Relaxed structures: GaGeTe on WSeTe

In the stack, the two sheets are strained by up to about 3% to share a cell.

The stack (Ga6Ge6Se4Te10W4), relaxed in r2SCAN+rVV10:
30
Lattice="6.9274 0 0 -3.4637 5.9993 0 0 0 29.6347" pbc="T T F"
Se -0.001 2.001 7.017
Se 3.465 2.001 7.017
Se -1.73 5.001 7.016
Se 1.733 4.996 7.016
W -0.001 0.001 8.614
W 3.468 0.002 8.615
W -1.732 3.001 8.617
W 1.732 2.995 8.617
Te -0.006 1.999 10.46
Te 3.467 2 10.465
Te -1.728 5.008 10.451
Te 1.735 4.992 10.456
Te 4.919 0.177 14.431
Te 1.466 2.171 14.426
Te -2.007 4.159 14.437
Ga 0.302 0.17 15.716
Ga 3.763 2.167 15.726
Ga 0.303 4.168 15.717
Ge 0.32 0.172 18.139
Ge 3.783 2.171 18.142
Ge 0.32 4.171 18.139
Ge 2.629 0.172 18.957
Ge -0.835 2.172 18.956
Ge 2.629 4.171 18.956
Ga 2.612 0.169 21.38
Ga -0.851 2.169 21.38
Ga 2.612 4.169 21.38
Te 4.925 0.17 22.662
Te 1.461 2.169 22.662
Te -2.003 4.169 22.662
